Relaxed surfaces of Ge3N5Nb (P-3m1)

Miller indices refer to the conventional cell with roughly a = 3.1 Å, c = 27.6 Å. A slab's termination, or an adsorbate's site, needn't be the most stable one. Unless it was free, the lattice is the bulk crystal's, which may come from another functional.

A (0001) slab (6 Ge, 10 N and 2 Nb atoms, net moment 1.7 μB), relaxed in r2SCAN:
18
Lattice="3.061 0 0 1.5305 2.6509 0 0 0 39.2271" pbc="T T F"
N 3.061 1.768 7.388
Ge 1.53 0.884 7.96
N 1.53 0.884 9.818
Nb 3.061 0.001 11.04
N 1.53 0.884 12.262
Ge 1.53 0.884 14.119
N 3.061 1.768 14.689
N 1.53 0.884 17.734
Ge 0 0 18.355
Ge 0 0 20.872
N 3.061 1.767 21.493
N 1.53 0.883 24.539
Ge 3.061 1.766 25.108
N 3.061 1.766 26.966
Nb 1.53 2.65 28.187
N 3.061 1.766 29.409
Ge 3.061 1.766 31.268
N 1.53 0.883 31.839
